Relaxed structures: amorphous SiO2/HfO2 with an oxide layer of 75% Al and 25% Yb

Each slab has the added oxide between SiO2 below and HfO2 above. Learned potentials melted, quenched and relaxed it. DFT then relaxed only its middle, for up to 12 steps.

A slab (Al6Hf24O108Si24Yb2), relaxed in r2SCAN:
164
Lattice="10.5 0 0 0 10.5 0 0 0 29" pbc="T T F"
O 0.076 7.246 5.276
O 2.615 6.814 5.452
O 7.717 6.801 5.806
O 5.443 2.107 5.943
O 3.907 4.44 5.857
O 1.752 9.341 5.918
O 6.523 4.466 5.994
Si 1.427 7.761 6.028
O 3.986 0.092 6.103
O 5.176 6.732 6.095
Si 9.23 7.217 6.206
Si 3.738 6.014 6.285
O 6.92 10.473 6.288
Si 5.208 3.607 6.42
O 9.103 8.836 6.391
Si 5.449 0.635 6.622
Si 6.545 5.991 6.562
Si 2.524 10.424 6.85
O 1.488 1.186 7.076
Si 8.323 10.082 7.059
O 9.539 5.99 7.25
O 9.348 0.839 7.261
O 10.342 3.313 7.29
O 1.266 7.563 7.645
Si 0.108 1.765 7.77
O 3.376 6.123 7.87
O 5.057 3.62 8.036
Si 10.142 4.735 8.07
O 5.37 0.556 8.242
O 6.45 5.825 8.212
O 2.964 9.984 8.369
O 7.96 9.428 8.486
Si 2.001 6.512 8.641
O 1.083 5.178 8.681
Si 5.653 4.68 9.1
Si 4.172 0.146 9.247
O 0.214 1.382 9.294
O 9.254 4.19 9.359
O 6.706 3.805 9.93
O 2.512 7.301 9.944
Si 7.046 9.855 9.903
O 5.359 9.522 9.963
O 7.141 0.934 10.18
O 4.713 5.345 10.264
O 3.897 1.179 10.467
Si 8.134 4.282 10.529
Si 0.552 1.64 10.799
O 1.541 2.955 10.856
O 0.296 6.779 10.909
O 8.253 5.811 11.023
O 7.84 9.131 11.191
Si 1.808 7.122 11.364
O 1.483 0.488 11.491
O 9.758 1.768 11.655
Yb 6.113 1.88 11.652
Si 4.204 5.047 11.782
O 2.537 5.586 11.827
O 7.941 3.383 11.872
Si 9.572 6.244 11.865
O 4.19 3.444 11.965
Al 1.317 4.236 12.029
Hf 2.983 1.758 12.269
O 1.906 8.268 12.429
O 10.312 4.935 12.487
Si 8.585 8.969 12.651
Si 8.698 2.205 12.802
O 9.158 7.439 12.786
Al 1.17 9.803 12.847
O 9.944 9.821 12.936
O 4.916 5.806 12.994
O 7.48 1.229 13.054
O 4.606 1.087 13.269
O 1.764 3.144 13.334
O 2.389 0.223 13.806
O 7.531 8.998 13.895
O 9.436 2.82 14.022
Al 0.468 3.374 14.523
Si 3.806 0.607 14.678
Si 4.934 5.989 14.664
O 5.62 7.455 14.986
Si 7.169 8.034 15.136
O 3.425 5.966 15.201
O 0.507 4.931 15.342
O 5.928 4.872 15.328
O 8.13 6.762 15.322
O 3.459 1.97 15.46
O 4.457 10.012 15.631
O 0.585 2.358 15.962
Al 7.433 5.442 16.136
O 8.323 3.962 16.412
Hf 1.841 6.117 16.427
O 1.621 8.072 16.575
O 7.159 8.82 16.569
Al 2.212 2.256 16.657
Hf 10.18 3.889 17.106
O 2.054 3.946 17.22
Hf 5.104 9.238 17.406
Yb 6.431 3.351 17.491
O 2.313 0.909 17.766
O 6.767 5.438 17.816
O 0.163 5.684 17.854
O 10.013 0.182 18.055
Hf 1.281 9.329 18.108
O 2.871 6.037 18.23
O 9.986 8.216 18.165
O 6.463 10.394 18.227
Hf 8.376 9.402 18.279
O 3.368 9.133 18.465
O 5.084 2.244 18.638
O 5.321 7.693 18.64
O 7.801 2.474 18.798
O 0.097 3.094 18.859
Al 2.024 4.506 18.935
O 7.936 8.003 19.536
Hf 3.185 1.367 19.583
Hf 10.039 1.415 19.636
Hf 6.68 6.435 19.594
Hf 10.168 6.733 19.599
Hf 3.427 7.29 19.626
Hf 6.497 1.26 19.71
O 2.824 3.192 19.655
O 1.446 8.015 19.664
O 8.352 0.215 20.092
O 1.294 0.436 20.097
O 8.485 5.555 20.126
O 4.787 0.265 20.25
O 1.218 5.448 20.189
O 4.833 5.775 20.2
O 3.094 1.517 21.793
O 6.6 1.512 21.791
O 10.103 1.517 21.793
O 3.089 6.765 21.776
O 6.6 6.759 21.772
O 10.106 6.764 21.774
O 3.101 4.236 21.986
O 6.601 4.23 21.977
O 10.101 4.235 21.986
O 3.1 9.489 21.976
O 6.601 9.485 21.97
O 10.104 9.489 21.976
Hf 1.351 0.108 22.274
Hf 4.852 0.102 22.268
Hf 8.353 0.102 22.269
Hf 4.852 5.347 22.26
Hf 8.351 5.346 22.26
Hf 1.351 5.352 22.265
Hf 3.101 2.766 23.38
Hf 6.601 2.763 23.377
Hf 10.101 2.765 23.381
Hf 3.099 8.014 23.361
Hf 6.602 8.011 23.356
Hf 10.103 8.012 23.361
O 4.851 1.467 23.746
O 8.351 1.465 23.748
O 1.35 6.72 23.739
O 4.849 6.718 23.727
O 8.352 6.715 23.728
O 1.35 1.47 23.756
O 1.351 3.914 23.799
O 4.854 3.912 23.799
O 8.348 3.91 23.798
O 1.351 9.162 23.793
O 4.853 9.158 23.788
O 8.35 9.155 23.786

A slab (Al6Hf24O108Si24Yb2), relaxed in r2SCAN:
164
Lattice="10.5 0 0 0 10.5 0 0 0 29" pbc="T T F"
O 3.533 9.895 5.402
O 1.272 0.677 5.49
O 3.287 2.171 5.457
O 9.991 2.781 5.845
O 3.229 7.18 5.751
Si 2.821 0.724 6.005
O 2.45 4.68 5.968
O 5.011 3.895 6.145
O 9.232 0.253 6.194
Si 0.002 1.269 6.252
O 7.404 2.807 6.301
Si 3.462 3.5 6.364
Si 3.416 8.642 6.432
Si 2.376 6.126 6.662
Si 8.826 3.444 6.772
O 0.836 6.633 6.824
O 8.62 5.064 6.871
Si 6.089 3.212 7.149
O 1.993 8.897 7.228
O 7.237 9.408 7.319
O 4.726 8.61 7.365
Si 8.752 9.887 7.493
O 3.221 0.674 7.611
O 6.768 6.92 7.565
O 9.786 8.64 7.666
O 0.48 1.343 7.811
Si 0.744 7.982 7.755
O 5.498 1.942 7.971
O 3.233 3.182 7.964
Si 7.53 5.58 7.987
Si 6.188 8.374 7.983
O 6.457 4.384 8.2
O 3.021 6.167 8.177
O 9.069 2.975 8.314
Si 3.953 1.817 8.513
O 8.807 0.345 8.812
Si 9.789 1.639 8.871
O 1.076 7.528 9.287
O 8.152 5.775 9.509
Si 2.503 6.805 9.572
O 6.31 8.739 9.551
O 3.58 1.526 10.017
O 3.578 7.937 10.062
O 10.354 1.779 10.368
O 2.424 5.744 10.782
Si 8.214 5.124 11.003
Si 6.427 9.456 10.996
O 5.592 0.383 11.077
O 9.387 4.025 11.065
Si 4.066 0.84 11.377
O 6.771 4.487 11.474
Si 3.914 8.433 11.553
O 7.849 9.731 11.614
Si 9.884 2.625 11.681
O 3.3 9.928 11.85
O 5.482 8.447 11.9
O 8.621 6.169 12.194
Si 2.964 5.907 12.304
O 4.438 5.258 12.431
O 3.64 1.808 12.539
O 8.696 1.909 12.479
O 0.705 2.824 12.641
O 3.13 7.537 12.645
Si 5.88 4.608 12.843
Al 8.236 0.319 12.918
O 1.916 5.421 13.371
O 5.62 3.268 13.675
Si 8.253 6.049 13.778
O 6.703 5.559 13.871
O 9.54 10.124 13.892
Al 4.241 2.355 14.049
Si 1.303 2.521 14.098
O 7.039 10.217 14.259
O 1.506 0.965 14.429
Yb 2.93 9.83 14.376
O 8.286 7.441 14.497
O 2.736 3.271 14.586
O 9.228 5.038 14.627
Al 8.399 9.079 14.712
O 4.429 0.871 14.944
Al 2.503 5.074 14.942
O 0.206 2.975 15.257
O 4.77 8.799 15.339
Al 5.73 10.311 15.464
O 3.808 5.885 15.68
Yb 10.151 0.603 15.76
Si 10.148 4.45 15.823
O 1.818 9.178 15.921
O 1.09 5.261 15.991
O 8.497 1.84 16.163
Al 4.718 7.268 16.214
O 8.804 9.403 16.346
O 6.257 0.129 17.159
O 9.291 4.47 17.246
O 6.209 7.094 17.274
O 0.844 0.615 17.62
O 3.686 7.569 17.659
O 3.425 0.317 17.827
Hf 7.48 1.885 17.763
O 3.614 3.689 17.821
O 6.6 3.792 17.762
Hf 2.169 9.063 17.828
O 1.142 3.677 17.896
O 1.184 7.227 17.873
O 8.763 7.218 17.886
Hf 7.528 5.578 18.039
Hf 7.716 8.98 17.988
Hf 2.159 5.466 18.059
Hf 2.275 2.05 18.27
O 8.525 0.27 18.375
Hf 4.847 0.18 19.224
Hf 5.032 3.736 19.208
O 6.044 8.997 19.248
O 5.938 1.869 19.253
Hf 10.164 3.808 19.291
Hf 4.87 7.316 19.286
Hf 10.214 7.303 19.293
O 0.753 9.149 19.333
Hf 10.207 0.365 19.359
O 6.042 5.612 19.432
O 8.735 2.364 19.506
O 0.796 5.511 19.567
O 3.503 5.63 19.626
O 0.835 2.044 19.731
O 8.735 5.422 19.703
O 3.518 9.011 19.74
O 3.543 2.021 19.794
O 8.789 8.87 19.782
O 4.667 0.292 21.365
O 9.918 0.282 21.38
O 4.668 3.789 21.366
O 9.92 3.784 21.382
O 4.669 7.291 21.362
O 9.92 7.286 21.383
O 2.14 0.286 21.561
O 7.392 0.295 21.572
O 2.142 3.789 21.564
O 7.394 3.792 21.571
O 2.139 7.289 21.559
O 7.396 7.294 21.571
Hf 3.259 2.038 21.847
Hf 3.258 5.541 21.846
Hf 3.258 9.039 21.844
Hf 8.51 2.042 21.866
Hf 8.511 5.542 21.867
Hf 8.51 9.044 21.865
Hf 0.678 0.284 22.959
Hf 5.919 0.294 22.954
Hf 0.679 3.785 22.961
Hf 5.92 3.793 22.954
Hf 0.678 7.287 22.961
Hf 5.92 7.293 22.951
O 4.629 2.045 23.322
O 9.887 2.036 23.335
O 4.627 5.546 23.32
O 9.883 5.534 23.339
O 4.628 9.043 23.318
O 9.883 9.042 23.338
O 1.829 2.035 23.378
O 7.07 2.045 23.389
O 1.826 5.54 23.379
O 7.067 5.544 23.384
O 1.827 9.034 23.379
O 7.067 9.045 23.384

A slab (Al6Hf24O108Si24Yb2), relaxed in r2SCAN:
164
Lattice="10.5 0 0 0 10.5 0 0 0 28" pbc="T T F"
O 6.418 1.572 5.034
O 4.098 6.416 5.035
O 6.151 4.342 5.06
O 1.29 6.825 5.08
O 8.534 3.008 5.207
O 9.166 7.465 5.18
O 7.341 9.453 5.341
O 0.769 2.7 5.606
Si 6.956 3.012 5.604
O 6.619 6.899 5.611
O 4.811 10.078 5.599
O 10.021 4.987 5.669
Si 5.498 5.743 5.668
Si 6.309 0.128 5.794
Si 10.364 6.546 5.81
Si 2.75 7.057 5.774
Si 7.791 7.989 5.894
Si 9.867 3.431 6.015
O 2.774 8.665 6.005
O 2.642 0.963 6.064
Si 3.431 10.082 6.428
Si 2.055 2.389 6.562
O 3.116 3.634 6.583
O 6.863 2.955 7.237
O 5.06 5.32 7.174
O 2.64 6.227 7.168
O 6.517 0.387 7.379
O 10.346 6.828 7.421
Si 3.524 4.917 7.527
O 8.091 8.083 7.502
O 9.66 3.035 7.589
O 3.594 10.123 8.034
O 1.585 2.335 8.121
Si 6.589 1.735 8.264
Si 9.029 7.041 8.341
O 8.13 5.674 8.515
O 5.055 2.122 8.728
Si 0.209 2.764 8.837
O 3.581 4.414 9.066
Si 3.128 9.685 9.525
O 7.361 1.463 9.645
Si 4.764 3.426 9.636
O 1.601 9.055 9.621
O 6.174 4.213 9.706
O 9.601 7.794 9.663
O 10.243 1.574 9.82
O 0.513 4.086 9.773
Si 7.174 5.46 9.876
O 6.268 6.817 9.919
O 4.181 8.474 9.921
O 6.688 9.421 10.085
O 1.295 6.576 10.314
Si 0.567 8.03 10.349
O 3.275 0.474 10.437
Si 5.679 8.207 10.451
Si 7.135 0.308 10.768
Si 1.148 5.079 10.878
O 4.284 2.846 11.069
O 8.071 5.244 11.198
Si 9.8 1.333 11.371
O 8.584 0.229 11.451
O 2.481 4.719 11.718
Al 4.121 1.136 11.797
O 5.97 0.6 11.921
O 0.233 8.493 11.884
O 9.346 2.717 11.985
O 5.607 8.081 12.093
O 0.469 0.592 12.234
O 0.179 5.201 12.24
Al 9.094 4.374 12.281
O 5.2 5.034 12.413
Al 3.888 3.866 12.552
O 3.762 10.047 12.729
Al 4.817 6.657 12.782
O 3.084 7.325 12.832
Si 0.232 9.682 13.028
O 4.005 2.188 13.327
Si 3.035 8.851 13.553
Hf 1.836 5.735 13.663
Hf 5.685 9.822 13.66
O 1.547 9.283 13.929
O 8.69 4.369 14.041
O 3.115 4.479 14.123
O 9.548 9.782 14.082
O 7.089 8.727 14.29
O 5.287 6.583 14.456
O 4.174 8.778 14.719
Yb 6.785 5.207 14.911
Al 4.522 2.231 15.021
O 0.326 5.446 15.028
O 5.475 0.699 15.104
Al 8.503 9.011 15.243
O 2.327 6.966 15.302
O 5.667 3.549 15.424
Si 9.67 4.349 15.389
O 10.392 3.068 16.016
O 9.454 7.772 15.996
Hf 4.284 7.01 16.101
O 3.575 2.428 16.523
O 8.591 5.005 16.457
Hf 0.648 7.062 16.484
O 5.911 5.883 16.777
O 7.667 9.522 16.756
O 3.433 5.338 17.087
Yb 5.702 10.447 17.168
O 8.481 1.758 17.305
O 4.471 8.656 17.277
Hf 5.121 4.044 17.36
O 1.424 8.459 17.614
O 1.449 0.875 17.786
Hf 10.418 2.124 17.788
O 5.597 2.021 17.861
O 0.507 5.765 17.989
Hf 3.002 1.915 18.378
O 6.845 4.145 18.527
Hf 8.525 5.285 18.479
O 1.474 3.323 18.574
Hf 2.982 8.857 18.638
Hf 8.355 9.254 18.615
Hf 2.319 5.171 18.72
Hf 7.357 2.089 18.788
O 6.859 0.026 18.977
O 3.913 0.155 19.026
O 8.838 7.22 19.01
O 9.581 0.167 19.12
O 9.325 3.539 19.097
O 3.943 3.752 19.091
O 3.513 7.031 19.161
O 2.782 1.9 20.744
O 8.032 1.899 20.747
O 2.782 5.402 20.745
O 8.032 5.4 20.747
O 2.783 8.899 20.744
O 8.033 8.898 20.746
O 0.06 1.897 20.947
O 5.311 1.899 20.942
O 0.06 5.396 20.945
O 5.311 5.398 20.942
O 0.061 8.897 20.944
O 5.311 8.899 20.941
Hf 4.2 0.15 21.229
Hf 9.45 0.145 21.232
Hf 4.199 3.649 21.228
Hf 9.448 3.646 21.233
Hf 4.198 7.149 21.227
Hf 9.448 7.146 21.232
Hf 1.536 1.896 22.332
Hf 6.785 1.897 22.332
Hf 1.536 5.396 22.332
Hf 6.785 5.398 22.332
Hf 1.537 8.895 22.331
Hf 6.784 8.898 22.331
O 2.833 0.148 22.701
O 8.082 0.147 22.704
O 2.831 3.648 22.7
O 8.081 3.649 22.706
O 2.832 7.149 22.703
O 8.081 7.149 22.706
O 0.391 0.145 22.757
O 5.64 0.149 22.754
O 0.39 3.646 22.76
O 5.64 3.65 22.755
O 0.392 7.146 22.757
O 5.64 7.149 22.753

A slab (Al6Hf24O108Si24Yb2), relaxed in r2SCAN:
164
Lattice="10.5 0 0 0 10.5 0 0 0 29" pbc="T T F"
O 2.559 4.74 5.428
O 4.433 6.752 5.441
O 5.259 4.156 5.497
O 10.474 4.151 5.764
Si 4.066 5.213 5.875
O 2.59 8.597 5.874
O 5.133 9.379 5.937
O 5.955 1.586 5.982
O 7.864 3.404 6.175
O 10.284 9.016 6.152
Si 4.122 8.143 6.28
Si 6.244 3.152 6.362
Si 1.242 4.993 6.379
O 0.971 6.608 6.41
O 7.634 10.082 6.438
Si 6.064 0.06 6.596
Si 1.165 8.214 6.582
Si 9.262 3.897 6.839
Si 8.955 9.348 7.078
O 3.843 5.244 7.474
O 9.126 5.378 7.481
O 8.441 7.936 7.652
O 5.896 3.523 7.907
O 1.379 4.453 7.931
O 4.256 7.725 7.878
O 5.434 0.229 8.095
O 9.848 2.943 8.054
O 1.408 8.662 8.115
O 6.817 6.023 8.255
Si 8.358 6.497 8.331
O 9.446 10.3 8.292
Si 3.867 6.323 8.668
Si 0.545 3.571 9.028
Si 6.134 4.733 8.969
O 1.744 2.609 9.543
O 2.529 6.669 9.451
Si 2.046 8.229 9.534
Si 5.688 0.842 9.554
O 7.31 1.005 9.6
O 4.599 2.088 9.645
Si 8.771 0.25 9.721
O 4.885 5.531 9.668
O 8.899 6.522 9.85
O 3.232 9.248 9.894
O 7.014 4.018 10.129
Si 3.143 2.408 10.338
O 10.296 4.361 10.288
O 9.691 1.288 10.571
O 8.673 9.403 10.646
O 1.09 8.184 10.803
O 5.281 10.415 10.822
Si 9.472 5.582 11.028
O 2.858 1.031 11.17
O 3.407 3.768 11.196
Si 3.727 10.082 11.19
Si 7.216 3.893 11.727
O 8.128 5.255 12.057
O 10.377 6.359 12.081
Si 9.394 1.604 12.174
O 8.215 2.745 12.205
Si 0.788 7.696 12.317
Si 8.897 9.327 12.27
O 5.782 3.86 12.482
O 3.321 9.582 12.621
Si 4.13 3.78 12.659
O 8.589 0.317 12.808
O 10.44 9.029 12.768
O 0.27 1.852 12.925
O 8.091 8.1 12.876
Yb 2.047 0.668 13.36
O 3.477 2.511 13.377
O 1.787 7.271 13.48
O 5.69 7.135 13.574
O 3.688 4.967 13.722
Hf 7.474 6.668 13.994
Al 4.595 6.259 14.546
O 9.135 5.38 14.988
O 1.827 9.595 15.008
Al 2.039 7.868 15.107
Yb 2.552 3.482 15.167
O 6.037 5.243 15.183
O 2.457 1.469 15.277
O 3.613 7.16 15.698
O 7.572 3.115 15.804
Al 9.268 3.834 15.816
O 8.002 7.579 15.752
O 4.644 3.103 15.938
O 0.417 3.212 15.883
Si 6.098 3.847 15.985
Al 9.572 6.771 15.997
O 0.679 7.402 16.191
Al 2.421 0.103 16.276
O 3.059 9.444 17.389
O 2.494 3.825 17.522
O 9.276 3.796 17.644
O 6.111 3.941 17.648
O 5.933 9.065 17.632
O 2.338 1.278 17.737
O 9.368 6.372 17.693
O 5.901 6.58 17.749
O 9.433 1.293 17.798
O 5.94 1.417 17.848
O 9.489 8.793 17.843
Hf 0.64 2.611 17.932
Hf 4.218 7.823 17.937
Hf 7.611 7.899 17.936
Hf 4.192 2.612 18.027
O 2.325 6.882 18.085
Hf 7.702 2.492 18.182
Al 0.563 7.687 18.154
Hf 2.42 5.254 19.208
O 0.91 9.207 19.164
Hf 9.537 10.315 19.203
Hf 5.927 10.377 19.219
O 0.677 4.048 19.323
Hf 9.385 5.157 19.279
Hf 5.957 5.269 19.268
Hf 2.525 10.366 19.281
O 4.215 4.053 19.373
O 7.673 9.316 19.42
O 4.217 9.196 19.547
O 7.665 3.984 19.572
O 7.682 6.569 19.645
O 0.7 1.26 19.678
O 4.139 1.305 19.651
O 7.701 1.254 19.736
O 0.512 6.549 19.684
O 4.23 6.518 19.679
O 2.432 0.129 21.347
O 5.93 0.13 21.347
O 9.433 0.129 21.348
O 2.43 5.38 21.346
O 5.932 5.381 21.346
O 9.433 5.38 21.345
O 2.432 2.655 21.54
O 5.932 2.655 21.542
O 9.429 2.656 21.539
O 2.431 7.907 21.538
O 5.931 7.907 21.541
O 9.431 7.906 21.539
Hf 0.68 1.54 21.829
Hf 4.181 1.54 21.83
Hf 7.68 1.541 21.831
Hf 0.68 6.791 21.828
Hf 4.181 6.792 21.828
Hf 7.681 6.792 21.829
Hf 2.432 4.126 22.929
Hf 5.932 4.127 22.929
Hf 9.431 4.127 22.929
Hf 2.431 9.376 22.93
Hf 5.932 9.377 22.931
Hf 9.432 9.376 22.931
O 0.682 0.171 23.305
O 4.181 0.17 23.305
O 7.681 0.169 23.305
O 0.68 5.421 23.302
O 4.18 5.421 23.302
O 7.683 5.42 23.302
O 0.68 2.979 23.352
O 4.181 2.979 23.355
O 7.681 2.979 23.358
O 0.681 8.228 23.354
O 4.18 8.229 23.354
O 7.682 8.228 23.356

A slab (Al6Hf24O108Si24Yb2), relaxed in r2SCAN:
164
Lattice="10.5 0 0 0 10.5 0 0 0 28" pbc="T T F"
O 8.712 0.802 5.016
O 0.924 1.578 5.13
O 3.571 0.845 5.183
O 3.072 6.178 5.171
O 9.361 3.34 5.258
O 2.744 3.464 5.271
O 6.132 10.405 5.414
O 8.337 8.736 5.457
Si 9.87 1.815 5.595
O 0.664 5.128 5.579
O 4.128 8.732 5.641
Si 2.43 1.911 5.699
O 8.807 6.131 5.667
Si 2.249 4.91 5.82
Si 7.721 10.218 5.759
Si 4.583 10.281 5.941
Si 9.651 4.77 6.001
Si 3.612 7.319 6.228
Si 8.448 7.494 6.497
O 4.711 6.505 7.106
O 9.931 1.533 7.199
O 7.008 7.413 7.191
O 2.352 7.602 7.237
O 2.51 1.845 7.327
O 2.392 4.998 7.445
O 7.852 10.403 7.372
O 4.439 0.126 7.543
O 9.295 4.494 7.574
O 9.434 7.773 7.775
O 7.606 2.42 7.868
O 6.715 4.896 7.956
Si 6.062 6.389 7.966
Si 8.604 1.15 8.053
Si 3.667 1.329 8.345
Si 7.96 3.932 8.326
Si 2.115 6.365 8.276
O 4.771 2.489 8.721
O 0.711 6.52 9.041
Si 9.92 7.488 9.267
O 3.157 6.457 9.527
O 5.802 6.756 9.532
O 3.009 0.568 9.618
O 8.899 0.944 9.6
O 8.319 3.882 9.891
O 10.285 8.934 9.992
O 8.759 6.865 10.165
Si 4.884 2.973 10.315
Si 4.469 6.155 10.341
O 4.701 4.565 10.488
Yb 8.73 2.288 11.101
O 6.251 2.539 11.111
Si 3.304 0.646 11.218
O 3.834 2.199 11.28
Yb 7.2 7.204 11.445
Si 9.762 9.317 11.477
O 4.736 6.969 11.69
O 8.144 9.128 11.756
O 4.248 9.948 11.75
O 9.984 0.376 12.005
O 1.964 0.675 12.092
O 0.644 5.468 12.437
O 0.186 2.726 12.467
O 0.014 8.353 12.515
Al 4.532 8.458 12.649
O 7.395 1 12.652
Si 6.491 2.333 12.752
Si 0.652 1.146 12.854
O 8.392 6.215 12.863
O 7.591 3.487 12.983
Al 10.095 6.762 13.009
Si 0.557 4.128 13.3
O 6.22 8.386 13.257
Al 7.301 9.848 13.252
O 5.294 2.269 13.813
Al 8.14 4.836 13.922
O 3.536 8.038 13.974
O 1.953 3.78 14.066
O 0.644 0.941 14.439
O 9.839 4.46 14.359
O 3.338 0.607 14.566
O 5.958 10.41 14.599
O 8.261 9.403 14.709
Si 4.833 1.071 14.85
O 10.073 7.035 14.795
O 4.29 4.918 14.875
O 6.97 5.221 15.118
Si 2.759 4.532 15.258
Al 1.913 0.31 15.491
O 1.93 5.96 15.497
O 1.322 9.085 15.634
Hf 2.92 7.895 15.739
Hf 6.32 8.741 15.761
Si 5.569 5.205 15.86
Al 0.141 5.786 15.912
Hf 9.705 8.727 15.875
O 4.939 1.467 16.408
O 5.241 6.798 16.363
O 4.399 9.127 16.504
O 2.768 3.689 16.611
O 7.965 7.826 16.67
O 10.468 4.319 16.77
O 5.501 4.206 17.131
O 2.284 0.44 17.251
O 10.378 7.103 17.32
O 9.778 10.344 17.298
O 6.604 9.922 17.405
O 2.812 7.184 17.743
Hf 4.718 0.356 17.978
O 8.12 3.644 17.983
Hf 4.737 7.082 18.449
Hf 10.094 3.726 18.505
Hf 8.301 7.066 18.525
Hf 8.056 0.234 18.597
Hf 0.819 0.361 18.586
Hf 2.795 3.644 18.567
O 6.558 6.222 18.649
O 1.215 2.407 18.721
Hf 6.444 3.584 18.744
O 6.473 1.547 18.768
Hf 1.232 7.064 18.912
O 1.341 5.039 18.953
O 4.003 2.032 19.091
O 9.411 1.66 19.154
O 4.086 5.298 19.19
O 9.378 5.56 19.23
O 8.729 8.905 19.209
O 1.064 9.008 19.197
O 4.497 8.957 19.156
O 2.635 0.167 20.777
O 7.888 0.161 20.776
O 2.636 3.654 20.768
O 7.891 3.672 20.768
O 2.642 7.143 20.774
O 7.894 7.172 20.766
O 5.16 0.164 20.972
O 10.414 0.163 20.982
O 5.165 3.663 20.956
O 10.413 3.665 20.97
O 5.167 7.16 20.957
O 10.421 7.166 20.967
Hf 4.044 1.915 21.258
Hf 9.302 1.915 21.26
Hf 4.045 5.41 21.252
Hf 9.301 5.418 21.253
Hf 4.053 8.909 21.256
Hf 9.301 8.913 21.265
Hf 6.629 3.667 22.348
Hf 6.635 7.163 22.348
Hf 1.386 0.161 22.366
Hf 6.632 0.165 22.356
Hf 1.385 3.661 22.357
Hf 1.384 7.157 22.359
O 2.675 1.914 22.734
O 7.921 1.921 22.722
O 2.675 5.401 22.728
O 7.921 5.422 22.719
O 2.676 8.905 22.722
O 7.924 8.914 22.732
O 0.234 1.916 22.791
O 5.482 1.92 22.781
O 0.232 5.416 22.786
O 5.48 5.414 22.777
O 0.236 8.908 22.796
O 5.485 8.911 22.78

A slab (Al6Hf24O108Si24Yb2), relaxed in r2SCAN:
164
Lattice="10.5 0 0 0 10.5 0 0 0 29" pbc="T T F"
O 4.519 5.859 5.375
O 6.736 7.377 5.514
O 4.384 8.617 5.476
O 4.951 3.143 5.709
O 5.227 0.574 5.911
O 8.844 5.83 5.852
Si 5.155 7.275 5.897
O 8.979 3.137 6.051
O 2.621 10.382 6.163
O 0.638 4.596 6.308
Si 4.517 4.554 6.366
Si 8.043 7.101 6.448
Si 4.161 9.939 6.383
O 9.036 8.365 6.51
O 8.569 0.456 6.557
O 1.422 2.11 6.618
Si 9.541 4.578 6.567
Si 5.426 1.963 6.726
Si 8.461 1.982 7.073
O 3.075 4.313 7.059
Si 1.598 0.597 7.199
Si 1.624 3.633 7.173
O 6.899 2.22 7.292
Si 9.264 9.726 7.347
O 0.322 10.137 7.392
O 5.689 4.797 7.473
O 5.017 7.252 7.524
O 7.51 6.721 7.946
O 4.37 9.854 8.022
O 4.508 1.939 8.08
O 9.303 4.631 8.201
Si 6.006 6.187 8.245
O 9.339 2.092 8.454
O 2.257 0.732 8.678
O 1.1 3.578 8.726
O 8.564 9.489 8.814
Si 3.866 0.668 8.864
Si 10.008 3.449 9.086
O 5.641 5.983 9.796
O 4.226 0.896 10.413
Si 8.861 9.755 10.386
O 9.807 3.511 10.637
O 10.272 10.492 10.564
O 2.131 6.549 10.693
O 2.058 9.241 10.735
O 3.385 3.468 10.846
O 4.388 7.975 10.98
O 7.639 0.028 11.217
Si 5.241 6.593 11.239
Si 3.381 1.954 11.343
Al 2.596 4.955 11.324
Si 2.772 7.908 11.284
O 1.869 1.357 11.382
Si 1.155 10.413 11.426
O 8.836 8.554 11.662
O 4.064 5.763 12.138
Si 10.252 3.844 12.161
O 6.486 6.665 12.19
O 1.25 4.406 12.274
Si 7.998 9.704 12.598
O 9.124 4.798 12.738
O 4.039 1.78 12.841
O 10.193 2.382 12.904
O 2.698 7.985 12.992
O 0.917 10.013 12.963
Yb 8.339 6.58 13.148
O 6.971 8.896 13.529
O 8.954 0.055 13.55
Al 3.784 6.645 13.752
Si 9.532 1.495 14.023
Al 1.95 9.265 14.124
Si 3.772 1.432 14.374
O 4.66 5.175 14.543
O 2.32 5.922 14.59
O 3.022 0.061 14.703
O 9.737 6.768 14.732
O 4.675 7.884 14.697
Si 6.246 8.217 14.847
O 8.322 2.099 14.894
O 2.792 2.72 14.947
O 6.96 6.747 15.103
O 5.149 1.541 15.225
Al 3.141 4.481 15.156
O 0.107 1.383 15.34
O 1.211 8.536 15.592
Hf 0.752 6.5 15.729
Al 1.316 2.502 15.951
O 6.526 3.699 16.031
O 0.841 4.214 16.118
O 6.522 9.222 16.072
Hf 5.744 5.475 16.2
Al 8.872 1.531 16.436
Si 6.025 2.223 16.393
O 3.759 4.72 16.775
O 7.156 1.253 17.098
O 9.284 0.016 17.277
O 5.372 7.24 17.515
O 1.852 2.316 17.636
O 9.497 2.551 17.703
O 2.47 7.58 17.678
Yb 0.563 9.135 17.719
Hf 7.568 9.497 17.738
O 5.079 2.315 17.753
O 0.289 6.237 17.751
O 9.016 8.139 17.825
Hf 4.055 8.813 17.862
Hf 0.211 4.122 18.147
O 2.629 10.195 18.233
O 5.865 4.855 18.32
O 5.516 10.011 18.518
Hf 3.963 3.928 18.557
O 1.987 4.619 18.929
O 9.165 4.892 19.128
Hf 1.998 1.252 19.334
Hf 9.285 6.789 19.296
O 0.342 0.108 19.374
Hf 5.965 1.295 19.375
Hf 9.226 1.368 19.384
Hf 5.654 6.498 19.386
Hf 2.238 6.551 19.351
O 7.703 0.036 19.497
O 4.004 7.944 19.736
O 7.395 7.528 19.78
O 0.552 7.732 19.83
O 3.915 2.29 19.874
O 7.465 2.51 19.887
O 0.421 2.641 19.873
O 3.986 5.449 19.853
O 2.22 1.363 21.51
O 5.713 1.36 21.511
O 9.207 1.36 21.512
O 2.217 6.619 21.485
O 5.71 6.614 21.489
O 9.209 6.615 21.486
O 2.217 3.889 21.695
O 5.712 3.887 21.705
O 9.213 3.886 21.7
O 2.219 9.146 21.683
O 5.722 9.144 21.686
O 9.217 9.144 21.684
Hf 0.465 2.774 21.992
Hf 3.964 2.771 21.997
Hf 7.462 2.773 21.998
Hf 0.468 8.029 21.963
Hf 3.969 8.027 21.965
Hf 7.467 8.026 21.967
Hf 2.22 0.105 23.087
Hf 5.72 0.105 23.09
Hf 9.217 0.104 23.089
Hf 2.216 5.367 23.074
Hf 5.713 5.367 23.081
Hf 9.214 5.367 23.076
O 0.464 6.659 23.435
O 3.962 6.659 23.442
O 7.462 6.659 23.444
O 0.467 1.4 23.462
O 3.966 1.399 23.471
O 7.462 1.401 23.473
O 0.467 4.219 23.51
O 3.961 4.217 23.517
O 7.465 4.22 23.516
O 0.469 9.457 23.501
O 3.97 9.455 23.501
O 7.471 9.456 23.506
